Relaxed structures: P63/mmc Mg(0001) on P-1 Mg2V2O7(001)

9 cells of Mg(0001) on 3 of Mg2V2O7(001), with [1-100] along [010]; the film is strained by +4.0% and −2.0% in the plane and −0.5% along its normal. The learned potential PET-MAD placed the film on the substrate, for up to three pairs of terminations. DFT then relaxed up to 6 Å on each side of the interface, with the rest of the substrate held and the rest of the film rigid, and the same atoms of each slab alone.

The interface (Mg69O84V24), relaxed in r2SCAN+rVV10:
177
Lattice="-0.7843 5.3092 0 -14.7689 0 0 0 0 44.8" pbc="T T F"
O -12.134 3.109 6.732
O -7.211 3.109 6.732
O -2.288 3.109 6.732
O -13.797 0.848 6.999
O -8.874 0.848 6.999
O -3.951 0.848 6.999
Mg -10.739 4.484 7.31
Mg -5.816 4.484 7.31
Mg -0.893 4.484 7.31
V -13.218 2.268 7.689
V -8.295 2.268 7.689
V -3.372 2.268 7.689
O -14.488 3.264 8.271
O -9.565 3.264 8.271
O -4.642 3.264 8.271
O -11.891 5.15 8.68
O -6.968 5.15 8.68
O -2.045 5.15 8.68
O -12.53 2.033 9.354
O -7.607 2.033 9.354
O -2.684 2.033 9.354
V -11.566 0.669 10.005
V -6.643 0.669 10.005
V -1.72 0.669 10.005
Mg -14.031 3.04 10.497
Mg -9.108 3.04 10.497
Mg -4.185 3.04 10.497
O -10.177 1.285 10.783
O -5.254 1.285 10.783
O -0.331 1.285 10.783
O -13.293 4.901 10.938
O -8.37 4.901 10.938
O -3.447 4.901 10.938
O -10.585 3.85 11.769
O -5.662 3.85 11.769
O -0.739 3.85 11.769
O -12.858 2.145 12.021
O -7.935 2.145 12.021
O -3.012 2.145 12.021
Mg -13.925 0.385 12.231
Mg -9.002 0.385 12.231
Mg -4.079 0.385 12.231
V -11.503 2.856 12.794
V -6.58 2.856 12.794
V -1.657 2.856 12.794
O -10.452 1.557 13.488
O -5.529 1.557 13.488
O -0.606 1.557 13.488
O -12.002 3.76 14.069
O -7.079 3.76 14.069
O -2.156 3.76 14.069
O -14.385 5.254 14.24
O -9.462 5.254 14.24
O -4.539 5.254 14.24
V -14.681 1.019 15.042
V -9.758 1.019 15.042
V -4.835 1.019 15.042
Mg -13.207 4.243 15.552
Mg -8.284 4.243 15.552
Mg -3.36 4.243 15.552
O -13.895 2.345 15.72
O -8.972 2.345 15.72
O -4.049 2.345 15.72
O -11.19 0.575 15.972
O -6.267 0.575 15.972
O -1.344 0.575 15.972
O -14.532 5.246 16.812
O -9.609 5.246 16.812
O -4.686 5.246 16.812
O -11.827 3.476 17.064
O -6.904 3.476 17.064
O -1.981 3.476 17.064
Mg -12.515 1.578 17.231
Mg -7.592 1.578 17.231
Mg -2.669 1.578 17.231
V -11.041 4.802 17.741
V -6.118 4.802 17.741
V -1.195 4.802 17.741
O -11.337 0.567 18.544
O -6.414 0.567 18.544
O -1.491 0.567 18.544
O -13.72 2.061 18.715
O -8.797 2.061 18.715
O -3.874 2.061 18.715
O -15.27 4.264 19.296
O -10.347 4.264 19.296
O -5.424 4.264 19.296
V -14.219 2.966 19.99
V -9.296 2.966 19.99
V -4.373 2.966 19.99
Mg -11.012 0.127 20.552
Mg -6.089 0.127 20.552
Mg -1.166 0.127 20.552
O -12.902 3.688 20.81
O -7.95 3.678 20.762
O -3.015 3.679 20.769
O -10.257 1.986 21.008
O -5.293 1.976 21.023
O -0.388 1.986 21.027
O -2.638 0.896 21.731
O -7.545 0.921 21.756
O -12.456 0.917 21.963
O -10.664 4.586 22.063
O -5.781 4.57 22.084
Mg -6.788 2.763 22.223
Mg -1.861 2.773 22.178
Mg -11.695 2.801 22.27
O -0.939 4.659 22.343
V -4.346 5.203 22.741
V -9.21 5.17 22.758
V -14.145 5.201 22.974
O -8.212 3.835 23.409
O -3.336 3.893 23.48
O -13.222 3.809 23.581
O -8.725 0.711 24.144
O -3.893 0.941 24.086
O -1.543 1.99 24.14
O -6.324 2.432 24.247
Mg -1.011 0.071 24.276
O -11.211 2.508 24.281
O -13.834 0.641 24.383
V -2.941 2.698 24.868
V -7.527 3.433 25.039
V -12.336 3.521 25.143
Mg -5.401 1.086 25.257
Mg -10.06 1.383 25.312
O -2.222 4.144 25.746
O -11.577 4.899 25.92
O -8.864 2.891 25.983
O -6.674 4.662 26.128
O -4.145 2.298 26.309
O -13.362 3 26.57
Mg -14.837 1.834 27.4
Mg -5.368 3.503 27.398
Mg -2.098 4.31 27.66
Mg -13.774 4.644 27.72
Mg -6.758 0.249 27.816
Mg -3.311 1.286 27.827
Mg -10.706 5.021 27.785
Mg -11.947 2.179 27.929
Mg -8.733 2.573 27.91
Mg -6.788 2.333 30.237
Mg -15.259 3.46 30.237
Mg -5.616 5.277 30.244
Mg -1.655 0.584 30.345
Mg -13.318 1.082 30.346
Mg -3.646 2.972 30.337
Mg -8.877 4.623 30.343
Mg -10.099 1.656 30.421
Mg -12.091 4.043 30.38
Mg -6.639 0.452 32.907
Mg -3.444 1.042 32.907
Mg -0.249 1.632 32.907
Mg -11.823 2.221 32.907
Mg -8.629 2.811 32.907
Mg -5.434 3.401 32.907
Mg -2.239 3.991 32.907
Mg -13.813 4.581 32.907
Mg -10.618 5.171 32.907
Mg -1.689 0.52 35.489
Mg -13.264 1.11 35.489
Mg -10.069 1.7 35.489
Mg -6.874 2.29 35.489
Mg -3.679 2.88 35.489
Mg -15.253 3.47 35.489
Mg -12.058 4.06 35.489
Mg -8.863 4.65 35.489
Mg -5.669 5.239 35.489
Mg -6.637 0.451 38.09
Mg -3.442 1.041 38.09
Mg -0.248 1.631 38.09
Mg -11.822 2.221 38.09
Mg -8.627 2.811 38.09
Mg -5.432 3.401 38.09
Mg -2.237 3.99 38.09
Mg -13.811 4.58 38.09
Mg -10.617 5.17 38.09

The strained slab of P63/mmc Mg(0001) alone (Mg45), relaxed in r2SCAN+rVV10:
45
Lattice="-0.7843 5.3092 0 -14.7689 0 0 0 0 24" pbc="T T F"
Mg -6.609 0.497 6.821
Mg -3.415 1.089 6.82
Mg -14.988 1.676 6.824
Mg -11.793 2.265 6.823
Mg -8.599 2.856 6.823
Mg -5.405 3.449 6.82
Mg -2.21 4.037 6.82
Mg -13.784 4.626 6.821
Mg -10.589 5.216 6.822
Mg -1.659 0.581 9.421
Mg -13.23 1.171 9.421
Mg -10.037 1.76 9.423
Mg -6.841 2.352 9.422
Mg -3.647 2.94 9.42
Mg -15.222 3.531 9.419
Mg -12.027 4.12 9.422
Mg -8.831 4.711 9.422
Mg -5.636 5.299 9.421
Mg -6.611 0.496 11.997
Mg -3.416 1.086 11.997
Mg -14.99 1.676 11.997
Mg -11.795 2.266 11.997
Mg -8.6 2.856 11.997
Mg -5.405 3.446 11.997
Mg -2.21 4.036 11.997
Mg -13.785 4.626 11.997
Mg -10.59 5.216 11.997
Mg -1.661 0.565 14.58
Mg -13.235 1.155 14.58
Mg -10.04 1.745 14.58
Mg -6.845 2.335 14.58
Mg -3.651 2.925 14.58
Mg -15.225 3.514 14.58
Mg -12.03 4.104 14.58
Mg -8.835 4.694 14.58
Mg -5.64 5.284 14.58
Mg -6.609 0.496 17.18
Mg -3.414 1.086 17.18
Mg -14.988 1.675 17.18
Mg -11.793 2.265 17.18
Mg -8.599 2.855 17.18
Mg -5.404 3.445 17.18
Mg -2.209 4.035 17.18
Mg -13.783 4.625 17.18
Mg -10.588 5.215 17.18
